Relaxed structures: Fm-3m YH2(111) on Pm-3m Ni3Ge(111)

7 cells of YH2(111) on 4 of Ni3Ge(111), with [3-1-2] along [10-1]; the film is strained by +2.6% and +2.6% in the plane and −0.7% along its normal. The learned potential PET-MAD placed the film on the substrate, for up to three pairs of terminations. DFT then relaxed up to 6 Å on each side of the interface, with the rest of the substrate held and the rest of the film rigid, and the same atoms of each slab alone.

The interface (24 Ge, 56 H, 72 Ni and 28 Y atoms), relaxed in r2SCAN+rVV10:
180
Lattice="9.9649 0 0 -4.9824 8.6298 0 0 0 35.84" pbc="T T F"
Ge 2.49 1.442 6.68
Ge 7.472 1.442 6.68
Ge -0.002 5.757 6.68
Ge 4.981 5.757 6.68
Ni 0.001 1.446 6.79
Ni 4.984 1.446 6.79
Ni -1.238 3.596 6.795
Ni 1.247 3.598 6.789
Ni 3.745 3.596 6.795
Ni 6.23 3.598 6.789
Ni -2.49 5.76 6.79
Ni 2.492 5.76 6.79
Ni -3.729 7.911 6.795
Ni -1.244 7.913 6.789
Ni 1.253 7.911 6.795
Ni 3.738 7.913 6.789
Ni 1.247 0.727 8.781
Ni 3.725 0.724 8.777
Ni 6.229 0.727 8.781
Ni 8.708 0.724 8.777
Ge 0.002 2.878 8.771
Ni 2.49 2.872 8.78
Ge 4.984 2.878 8.771
Ni 7.473 2.872 8.78
Ni -1.244 5.042 8.781
Ni 1.234 5.039 8.777
Ni 3.738 5.042 8.781
Ni 6.216 5.039 8.777
Ge -2.489 7.193 8.771
Ni -0.001 7.187 8.78
Ge 2.493 7.193 8.771
Ni 4.982 7.187 8.78
Ge 0 0.002 10.805
Ni 2.489 0.001 10.798
Ge 4.983 0.002 10.805
Ni 7.472 0.001 10.798
Ni 1.246 2.159 10.8
Ni 3.736 2.156 10.797
Ni 6.228 2.159 10.8
Ni 8.718 2.156 10.797
Ge -2.491 4.317 10.805
Ni -0.002 4.316 10.798
Ge 2.491 4.317 10.805
Ni 4.981 4.316 10.798
Ni -1.245 6.474 10.8
Ni 1.244 6.471 10.797
Ni 3.737 6.474 10.8
Ni 6.227 6.471 10.797
Ge 2.488 1.439 12.792
Ni 4.974 1.439 12.818
Ge 7.472 1.436 12.811
Ni -1.238 3.616 12.842
Ni 1.247 3.592 12.817
Ni 6.235 3.58 12.841
Ni -2.515 5.756 12.841
Ge 0.001 5.759 12.811
Ni 2.525 5.763 12.847
Ge 4.976 5.756 12.811
Ni -3.739 7.919 12.819
Ni 1.23 7.877 12.848
Ni 3.708 7.939 12.847
Ni -0.016 1.44 12.858
Ni 3.739 3.609 12.859
Ni -1.242 7.902 12.859
Ni 6.254 0.714 14.797
Ni 1.235 5.061 14.794
Ni 4.961 7.169 14.797
Ni 1.28 0.691 14.854
Ni 3.744 0.765 14.852
Ge -0.021 2.829 14.854
Ni 2.445 2.861 14.853
Ge 4.945 2.919 14.851
Ni 7.535 2.862 14.87
Ni 6.182 4.987 14.87
Ni -1.267 5.097 14.87
Ge -2.44 7.199 14.856
Ge 2.488 7.192 14.943
Ni 8.712 0.707 14.97
Ni 3.726 5.046 14.974
Ni 0.011 7.192 14.973
Ni 6.149 2.187 16.738
Ni 0.011 4.24 16.743
Ni -3.683 6.526 16.746
Ge 4.941 0.09 16.825
Ge 2.43 4.236 16.825
Ge -2.493 4.317 16.818
Ge -4.891 8.622 16.821
Ni 1.188 2.097 16.955
Ni 3.705 2.235 16.952
Ni 1.342 6.333 17.023
Ni 3.806 6.63 17.027
Ni -2.414 8.615 16.952
Ni 2.319 8.62 17.025
Ni 8.575 2.125 17.163
Ni 5.017 4.456 17.166
Ni -1.148 6.37 17.165
H 8.292 2.189 18.757
H 5.245 4.656 18.762
H -1.062 6.068 18.757
Y 2.498 1.425 19.348
Y 6.018 2.611 19.334
Y -0.289 3.883 19.34
Y -3.214 6.413 19.34
Y 8.869 0.148 19.462
Y 3.194 5.174 19.464
Y 0.417 7.581 19.462
H 4.65 1.005 19.917
H -3.924 8.404 19.921
H 1.784 3.498 19.951
H -2.475 4.3 20.087
H 6.861 0.698 20.191
H 0.256 1.841 20.182
H 3.979 3.154 20.18
H 0.955 5.569 20.184
H 4.665 6.646 20.188
H -1.726 7.913 20.182
H 2.497 7.178 20.35
H 6.062 2.654 21.644
H -0.345 3.895 21.646
H -3.199 6.357 21.646
H 8.924 0.187 21.702
H 2.501 1.424 21.651
H 3.199 5.113 21.703
H 0.363 7.608 21.703
Y 6.796 0.624 22.43
Y 0.342 1.852 22.424
Y 3.951 3.092 22.422
Y -2.48 4.307 22.369
Y 1.052 5.546 22.426
Y 4.641 6.742 22.429
Y -1.767 7.973 22.422
H 4.638 1.017 23.086
H 8.196 2.255 23.093
H 1.787 3.483 23.086
H 5.351 4.713 23.097
H -1.063 5.947 23.095
H 2.499 7.178 23.118
H -3.905 8.41 23.085
H 6.77 0.602 24.63
H 0.364 1.835 24.63
H 3.923 3.068 24.63
H -2.483 4.301 24.63
H 1.075 5.534 24.63
H 4.634 6.766 24.63
H -1.772 7.999 24.63
Y 4.637 1.013 25.353
Y 8.195 2.246 25.353
Y 1.79 3.479 25.353
Y 5.348 4.712 25.353
Y -1.058 5.945 25.353
Y 2.501 7.177 25.353
Y -3.905 8.41 25.353
H 8.906 0.191 26.093
H 2.5 1.423 26.093
H 6.059 2.656 26.093
H -0.347 3.889 26.093
H 3.211 5.122 26.093
H -3.195 6.355 26.093
H 0.364 7.588 26.093
H 4.637 1.011 27.654
H 8.196 2.244 27.654
H 1.79 3.477 27.654
H 5.349 4.71 27.654
H -1.057 5.942 27.654
H 2.501 7.175 27.654
H -3.905 8.408 27.654
Y 8.909 0.192 28.281
Y 2.503 1.425 28.281
Y 6.062 2.657 28.281
Y -0.344 3.89 28.281
Y 3.215 5.123 28.281
Y -3.191 6.356 28.281
Y 0.368 7.589 28.281
H 6.768 0.604 29.179
H 0.362 1.837 29.179
H 3.921 3.07 29.179
H 7.479 4.303 29.179
H 1.073 5.536 29.179
H 4.632 6.768 29.179
H -1.774 8.001 29.179

The strained slab of Fm-3m YH2(111) alone (56 H and 28 Y atoms), relaxed in r2SCAN+rVV10:
84
Lattice="9.9649 0 0 -4.9824 8.6298 0 0 0 24" pbc="T T F"
H 4.638 1.019 6.736
H 8.197 2.252 6.736
H 1.791 3.484 6.736
H 5.35 4.717 6.736
H -1.056 5.95 6.736
H 2.503 7.183 6.736
H -3.903 8.416 6.736
Y 8.91 0.199 7.649
Y 2.504 1.432 7.649
Y 6.063 2.665 7.649
Y -0.343 3.898 7.649
Y 3.215 5.13 7.649
Y -3.19 6.363 7.649
Y 0.368 7.596 7.649
H 6.773 0.608 8.222
H 0.367 1.841 8.222
H 3.926 3.074 8.222
H -2.48 4.307 8.222
H 1.079 5.54 8.222
H 4.638 6.772 8.222
H -1.768 8.005 8.222
H 8.909 0.192 9.812
H 2.503 1.424 9.812
H 6.062 2.657 9.812
H -0.344 3.89 9.812
H 3.215 5.123 9.812
H -3.192 6.356 9.812
H 0.367 7.588 9.812
Y 6.771 0.603 10.506
Y 0.365 1.836 10.506
Y 3.924 3.069 10.506
Y -2.482 4.301 10.506
Y 1.077 5.534 10.506
Y 4.636 6.767 10.506
Y -1.77 8 10.506
H 4.633 1.02 11.262
H 8.192 2.252 11.262
H 1.786 3.485 11.262
H 5.345 4.718 11.262
H -1.061 5.951 11.262
H 2.498 7.184 11.262
H -3.908 8.417 11.262
H 6.779 0.603 12.762
H 0.373 1.836 12.762
H 3.932 3.068 12.762
H -2.474 4.301 12.762
H 1.085 5.534 12.762
H 4.644 6.767 12.762
H -1.762 8 12.762
Y 4.646 1.014 13.485
Y 8.205 2.247 13.485
Y 1.799 3.479 13.485
Y 5.358 4.712 13.485
Y -1.048 5.945 13.485
Y 2.511 7.178 13.485
Y -3.895 8.411 13.485
H 8.915 0.191 14.225
H 2.509 1.424 14.225
H 6.068 2.657 14.225
H -0.338 3.89 14.225
H 3.221 5.123 14.225
H -3.185 6.355 14.225
H 0.374 7.588 14.225
H 4.646 1.012 15.786
H 8.205 2.245 15.786
H 1.799 3.477 15.786
H 5.358 4.71 15.786
H -1.048 5.943 15.786
H 2.511 7.176 15.786
H -3.895 8.409 15.786
Y 8.918 0.192 16.413
Y 2.513 1.425 16.413
Y 6.071 2.658 16.413
Y -0.335 3.891 16.413
Y 3.224 5.124 16.413
Y -3.182 6.357 16.413
Y 0.377 7.589 16.413
H 6.777 0.605 17.311
H 0.371 1.838 17.311
H 3.93 3.071 17.311
H -2.476 4.303 17.311
H 1.083 5.536 17.311
H 4.642 6.769 17.311
H -1.764 8.002 17.311
